Relaxed surfaces of SmNiSn (Pnma)

Miller indices refer to the conventional cell with roughly a = 7.4 Å, b = 4.6 Å, c = 7.6 Å. A slab's termination, or an adsorbate's site, needn't be the most stable one. Unless it was free, the lattice is the bulk crystal's, which may come from another functional.

A (101) slab (8 Ni, 8 Sm and 8 Sn atoms), relaxed in RPBE:
24
Lattice="4.5789 0 0 0 10.7602 0 0 0 24.2307" pbc="T T F"
Sn 3.434 2.254 7.922
Sm 3.434 9.732 7.904
Sm 1.145 4.451 7.962
Ni 1.145 7.734 8.429
Sn 3.434 6.612 8.677
Ni 1.145 1.351 8.822
Ni 3.434 4.305 10.018
Sn 1.145 9.752 10.033
Sn 1.145 3.287 10.915
Ni 3.434 8.708 10.904
Sm 3.434 1.07 10.979
Sm 1.145 6.585 11.081
Sm 3.434 4.175 13.15
Ni 1.145 2.053 13.327
Sn 3.434 7.473 13.316
Sm 1.145 9.69 13.251
Sn 3.434 1.009 14.197
Ni 1.145 6.456 14.212
Ni 3.434 9.409 15.409
Sn 1.145 4.148 15.554
Ni 3.434 3.026 15.802
Sm 1.145 1.028 16.327
Sm 3.434 6.309 16.269
Sn 1.145 8.507 16.309

A (101) slab with H added as an adsorbate (1 H, 16 Ni, 16 Sm and 16 Sn atoms), relaxed in RPBE with the first 24 atoms held:
49
Lattice="9.1579 0 0 0 10.7602 0 0 0 24.2307" pbc="T T F"
Sn 3.434 2.254 6.672
Sn 8.013 2.254 6.672
Sm 1.145 4.451 6.712
Sm 5.724 4.451 6.712
Sm 3.434 9.732 6.654
Sm 8.013 9.732 6.654
Ni 1.145 7.734 7.179
Ni 5.724 7.734 7.179
Sn 3.434 6.612 7.427
Sn 8.013 6.612 7.427
Ni 1.145 1.351 7.572
Ni 5.724 1.351 7.572
Ni 3.434 4.305 8.768
Ni 8.013 4.305 8.768
Sn 1.145 9.752 8.783
Sn 5.724 9.752 8.783
Sm 3.434 1.07 9.729
Sm 8.013 1.07 9.729
Sn 1.145 3.287 9.665
Sn 5.724 3.287 9.665
Ni 3.434 8.708 9.654
Ni 8.013 8.708 9.654
Sm 1.145 6.585 9.831
Sm 5.724 6.585 9.831
Sm 3.434 4.161 11.898
Sm 8.013 4.174 11.884
Sm 1.138 9.707 12.007
Sm 5.731 9.707 12.007
Ni 1.159 2.059 12.083
Ni 5.71 2.059 12.083
Sn 3.434 7.476 12.055
Sn 8.013 7.475 12.069
Sn 8.013 1.057 12.909
Sn 3.434 0.992 13.016
Ni 1.142 6.447 12.964
Ni 5.727 6.447 12.964
Ni 3.434 9.356 14.137
Ni 8.013 9.431 14.122
Sn 1.121 4.115 14.243
Sn 5.748 4.115 14.243
Ni 3.434 3.043 14.559
Ni 8.013 2.966 14.811
Sm 3.434 6.28 14.994
Sm 8.013 6.26 15.019
Sn 1.132 8.49 15.041
Sn 5.736 8.49 15.041
Sm 1.037 1.037 15.142
Sm 5.832 1.037 15.142
H 8.013 1.872 15.994

A (101) slab with N added as an adsorbate (1 N, 16 Ni, 16 Sm and 16 Sn atoms), relaxed in RPBE with the first 24 atoms held:
49
Lattice="9.1579 0 0 0 10.7602 0 0 0 24.2307" pbc="T T F"
Sn 3.434 2.254 6.672
Sn 8.013 2.254 6.672
Sm 1.145 4.451 6.712
Sm 5.724 4.451 6.712
Sm 3.434 9.732 6.654
Sm 8.013 9.732 6.654
Ni 1.145 7.734 7.179
Ni 5.724 7.734 7.179
Sn 3.434 6.612 7.427
Sn 8.013 6.612 7.427
Ni 1.145 1.351 7.572
Ni 5.724 1.351 7.572
Ni 3.434 4.305 8.768
Ni 8.013 4.305 8.768
Sn 1.145 9.752 8.783
Sn 5.724 9.752 8.783
Sm 3.434 1.07 9.729
Sm 8.013 1.07 9.729
Sn 1.145 3.287 9.665
Sn 5.724 3.287 9.665
Ni 3.434 8.708 9.654
Ni 8.013 8.708 9.654
Sm 1.145 6.585 9.831
Sm 5.724 6.585 9.831
Sm 8.013 4.199 11.846
Sm 3.434 4.146 11.869
Sn 3.434 7.468 12.044
Sm 1.154 9.746 12.032
Sm 5.714 9.745 12.033
Ni 1.158 2.048 12.058
Ni 5.71 2.048 12.058
Sn 8.013 7.486 12.056
Sn 8.013 1.102 12.924
Ni 1.147 6.439 12.942
Ni 5.722 6.44 12.943
Sn 3.434 1.025 13.124
Ni 3.434 9.304 14.1
Ni 8.013 9.38 14.051
Sn 1.117 4.063 14.154
Sn 5.751 4.064 14.153
Ni 3.434 3.118 14.608
Ni 8.013 3.09 14.84
Sm 3.434 6.227 14.983
Sm 8.013 6.22 15.001
Sn 1.139 8.421 15.01
Sn 5.729 8.422 15.012
Sm 0.863 0.939 15.356
Sm 6.004 0.94 15.356
N 8.013 1.607 15.96

A (101) slab with N added as an adsorbate (1 N, 16 Ni, 16 Sm and 16 Sn atoms), relaxed in RPBE with the first 24 atoms held:
49
Lattice="9.1579 0 0 0 10.7602 0 0 0 24.2307" pbc="T T F"
Sn 3.434 2.254 6.672
Sn 8.013 2.254 6.672
Sm 1.145 4.451 6.712
Sm 5.724 4.451 6.712
Sm 3.434 9.732 6.654
Sm 8.013 9.732 6.654
Ni 1.145 7.734 7.179
Ni 5.724 7.734 7.179
Sn 3.434 6.612 7.427
Sn 8.013 6.612 7.427
Ni 1.145 1.351 7.572
Ni 5.724 1.351 7.572
Ni 3.434 4.305 8.768
Ni 8.013 4.305 8.768
Sn 1.145 9.752 8.783
Sn 5.724 9.752 8.783
Sm 3.434 1.07 9.729
Sm 8.013 1.07 9.729
Sn 1.145 3.287 9.665
Sn 5.724 3.287 9.665
Ni 3.434 8.708 9.654
Ni 8.013 8.708 9.654
Sm 1.145 6.585 9.831
Sm 5.724 6.585 9.831
Sm 8.013 4.136 11.903
Sm 3.434 4.226 11.893
Sm 1.073 9.692 11.992
Sm 5.796 9.692 11.992
Ni 1.145 2.037 12.078
Ni 5.723 2.037 12.078
Sn 8.013 7.42 12.059
Sn 3.434 7.555 12.14
Sn 3.434 1.018 12.822
Sn 8.013 1.012 12.995
Ni 1.162 6.408 12.956
Ni 5.706 6.408 12.956
Ni 8.013 9.345 14.121
Sn 1.183 4.061 14.273
Sn 5.686 4.061 14.273
Ni 3.434 9.63 14.306
Ni 3.434 2.879 14.631
Ni 8.013 3.074 14.588
Sm 3.434 6.229 15.027
Sm 8.013 6.237 14.99
Sn 1.154 8.434 15.016
Sn 5.715 8.434 15.016
N 3.434 0.911 15.138
Sm 1.179 0.933 15.2
Sm 5.69 0.933 15.2

A (101) slab (16 Ni, 16 Sm and 16 Sn atoms), relaxed in RPBE with the first 24 atoms held:
48
Lattice="9.1579 0 0 0 10.7602 0 0 0 24.2307" pbc="T T F"
Sn 3.434 2.254 6.672
Sn 8.013 2.254 6.672
Sm 1.145 4.451 6.712
Sm 5.724 4.451 6.712
Sm 3.434 9.732 6.654
Sm 8.013 9.732 6.654
Ni 1.145 7.734 7.179
Ni 5.724 7.734 7.179
Sn 3.434 6.612 7.427
Sn 8.013 6.612 7.427
Ni 1.145 1.351 7.572
Ni 5.724 1.351 7.572
Ni 3.434 4.305 8.768
Ni 8.013 4.305 8.768
Sn 1.145 9.752 8.783
Sn 5.724 9.752 8.783
Sm 3.434 1.07 9.729
Sm 8.013 1.07 9.729
Sn 1.145 3.287 9.665
Sn 5.724 3.287 9.665
Ni 3.434 8.708 9.654
Ni 8.013 8.708 9.654
Sm 1.145 6.585 9.831
Sm 5.724 6.585 9.831
Sm 3.434 4.168 11.901
Sm 8.013 4.17 11.9
Sm 1.146 9.691 12.002
Sm 5.722 9.691 12.002
Ni 1.146 2.042 12.075
Ni 5.723 2.042 12.075
Sn 3.434 7.47 12.062
Sn 8.013 7.472 12.063
Sn 8.013 1.009 12.949
Sn 3.434 1.008 12.956
Ni 1.144 6.46 12.968
Ni 5.724 6.46 12.968
Ni 3.434 9.4 14.146
Ni 8.013 9.406 14.148
Sn 1.145 4.146 14.299
Sn 5.724 4.146 14.299
Ni 3.434 3.033 14.553
Ni 8.013 3.03 14.552
Sm 3.434 6.303 15.02
Sm 8.013 6.302 15.02
Sm 1.139 1.024 15.077
Sm 5.729 1.024 15.077
Sn 1.144 8.503 15.058
Sn 5.724 8.503 15.058

A (101) slab with O added as an adsorbate (16 Ni, 1 O, 16 Sm and 16 Sn atoms), relaxed in RPBE with the first 24 atoms held:
49
Lattice="9.1579 0 0 0 10.7602 0 0 0 24.2307" pbc="T T F"
Sn 3.434 2.254 6.672
Sn 8.013 2.254 6.672
Sm 1.145 4.451 6.712
Sm 5.724 4.451 6.712
Sm 3.434 9.732 6.654
Sm 8.013 9.732 6.654
Ni 1.145 7.734 7.179
Ni 5.724 7.734 7.179
Sn 3.434 6.612 7.427
Sn 8.013 6.612 7.427
Ni 1.145 1.351 7.572
Ni 5.724 1.351 7.572
Ni 3.434 4.305 8.768
Ni 8.013 4.305 8.768
Sn 1.145 9.752 8.783
Sn 5.724 9.752 8.783
Sm 3.434 1.07 9.729
Sm 8.013 1.07 9.729
Sn 1.145 3.287 9.665
Sn 5.724 3.287 9.665
Ni 3.434 8.708 9.654
Ni 8.013 8.708 9.654
Sm 1.145 6.585 9.831
Sm 5.724 6.585 9.831
Sm 8.013 4.139 11.887
Sm 3.434 4.179 11.891
Sn 8.013 7.462 12.047
Sm 1.133 9.727 12.022
Sm 5.736 9.727 12.022
Ni 1.113 2.063 12.067
Ni 5.755 2.064 12.068
Sn 3.434 7.481 12.06
Sn 3.434 1.059 12.856
Ni 1.146 6.429 12.948
Ni 5.722 6.429 12.949
Sn 8.013 1.004 13.141
Ni 8.013 9.311 14.116
Ni 3.434 9.412 14.09
Sn 1.153 4.076 14.202
Sn 5.715 4.076 14.202
Ni 8.013 3.09 14.606
Ni 3.434 3.096 14.79
Sm 3.434 6.237 14.994
Sm 8.013 6.256 14.988
Sn 1.153 8.45 15.025
Sn 5.715 8.449 15.024
Sm 1.514 0.967 15.332
Sm 5.356 0.966 15.331
O 3.435 1.611 16.157

A (101) slab with C added as an adsorbate (1 C, 16 Ni, 16 Sm and 16 Sn atoms), relaxed in RPBE with the first 24 atoms held:
49
Lattice="9.1579 0 0 0 10.7602 0 0 0 24.2307" pbc="T T F"
Sn 3.434 2.254 6.672
Sn 8.013 2.254 6.672
Sm 1.145 4.451 6.712
Sm 5.724 4.451 6.712
Sm 3.434 9.732 6.654
Sm 8.013 9.732 6.654
Ni 1.145 7.734 7.179
Ni 5.724 7.734 7.179
Sn 3.434 6.612 7.427
Sn 8.013 6.612 7.427
Ni 1.145 1.351 7.572
Ni 5.724 1.351 7.572
Ni 3.434 4.305 8.768
Ni 8.013 4.305 8.768
Sn 1.145 9.752 8.783
Sn 5.724 9.752 8.783
Sm 3.434 1.07 9.729
Sm 8.013 1.07 9.729
Sn 1.145 3.287 9.665
Sn 5.724 3.287 9.665
Ni 3.434 8.708 9.654
Ni 8.013 8.708 9.654
Sm 1.145 6.585 9.831
Sm 5.724 6.585 9.831
Sm 3.434 4.165 11.903
Sm 8.013 4.194 11.87
Sn 8.013 7.468 12.033
Sm 1.156 9.698 12.026
Sm 5.713 9.698 12.026
Ni 1.155 2.085 12.074
Ni 5.714 2.085 12.074
Sn 3.434 7.463 12.057
Sn 3.434 1.032 12.931
Sn 8.013 1.075 12.865
Ni 1.124 6.487 12.998
Ni 5.744 6.487 12.998
Ni 3.434 9.386 14.13
Sn 1.075 4.117 14.256
Sn 5.793 4.117 14.256
Ni 3.434 3.103 14.589
Ni 8.013 9.938 14.704
Ni 8.013 2.826 14.821
Sm 3.434 6.3 14.999
Sm 8.013 6.334 15.009
Sn 1.126 8.533 15.07
Sn 5.742 8.533 15.07
Sm 1.291 1.046 15.211
Sm 5.577 1.046 15.212
C 8.013 0.988 15.252

A (210) slab (16 Ni, 16 Sm and 16 Sn atoms), relaxed in r2SCAN:
48
Lattice="7.63 0 0 0 11.6356 0 0 0 26.0726" pbc="T T F"
Sm 2.164 3.061 8.263
Sm 1.651 8.879 8.263
Ni 0.837 0.472 8.382
Sn 0.54 5.766 8.418
Ni 2.978 6.289 8.382
Sn 3.275 11.584 8.418
Sn 6.83 2.31 9.044
Sn 4.615 8.127 9.044
Sm 5.286 5.055 9.382
Sm 6.159 10.873 9.382
Ni 4.426 1.795 9.809
Ni 7.019 7.612 9.809
Ni 0.61 3.961 10.58
Ni 3.205 9.779 10.58
Sm 1.515 0.807 11.051
Sm 2.3 6.625 11.051
Sn 3.119 3.515 11.243
Sn 0.696 9.332 11.243
Sn 6.949 5.812 11.923
Sn 4.496 11.63 11.923
Sm 6.08 2.717 12.212
Sm 5.365 8.535 12.212
Ni 4.433 5.267 12.655
Ni 7.012 11.085 12.655
Ni 3.197 1.74 13.417
Ni 0.618 7.557 13.417
Sm 1.55 4.289 13.861
Sm 2.265 10.107 13.861
Sn 0.681 1.194 14.15
Sn 3.134 7.012 14.15
Sn 4.511 3.492 14.83
Sn 6.934 9.31 14.83
Sm 5.33 0.382 15.021
Sm 6.115 6.2 15.021
Ni 7.02 3.046 15.492
Ni 4.425 8.863 15.492
Ni 3.204 5.212 16.263
Ni 0.611 11.03 16.263
Sm 2.344 1.952 16.691
Sm 1.471 7.77 16.691
Sn 0.8 4.697 17.029
Sn 3.015 10.515 17.029
Ni 4.652 0.717 17.691
Sn 7.09 1.241 17.654
Ni 6.793 6.535 17.691
Sn 4.355 7.058 17.654
Sm 5.466 3.945 17.809
Sm 5.979 9.763 17.809

A (201) slab (16 Ni, 16 Sm and 16 Sn atoms), relaxed in r2SCAN:
48
Lattice="4.5146 0 0 0 16.933 0 0 0 28.4908" pbc="T T F"
Sn 3.386 14.119 8.152
Sm 3.386 0.356 8.419
Ni 1.129 15.253 8.376
Sm 3.386 8.392 8.646
Sn 1.129 10.408 8.863
Ni 3.386 11.657 8.981
Sn 3.386 3.386 9.446
Ni 1.129 2.254 9.968
Sm 1.129 5.454 10.092
Sm 1.129 13.301 10.292
Sn 1.129 16.64 10.47
Ni 1.129 8.344 10.699
Ni 3.386 15.442 10.807
Sm 3.386 10.517 11.378
Sn 3.386 7.266 11.593
Sm 3.386 1.314 11.986
Ni 3.386 4.646 11.993
Sn 1.129 3.43 12.497
Sn 3.386 13.55 12.638
Ni 1.129 12.328 13.224
Sn 1.129 9.682 13.408
Sm 1.129 15.566 13.502
Sm 1.129 6.484 13.645
Ni 3.386 8.501 14.101
Ni 1.129 1.556 14.39
Sm 3.386 3.573 14.846
Sm 3.386 11.424 14.989
Sn 3.386 0.375 15.083
Ni 3.386 14.662 15.267
Sn 1.129 13.44 15.853
Sn 3.386 6.627 15.994
Ni 1.129 5.411 16.498
Sm 1.129 8.743 16.505
Sn 1.129 2.791 16.898
Sm 1.129 16.473 17.112
Ni 1.129 11.547 17.684
Ni 3.386 1.713 17.792
Sn 3.386 10.35 18.021
Sm 3.386 13.689 18.199
Sm 3.386 4.603 18.398
Ni 3.386 7.803 18.523
Sn 1.129 6.671 19.045
Ni 1.129 15.333 19.509
Sn 3.386 16.582 19.628
Sm 1.129 1.665 19.845
Sm 1.129 9.701 20.072
Ni 3.386 11.737 20.114
Sn 1.129 12.871 20.338
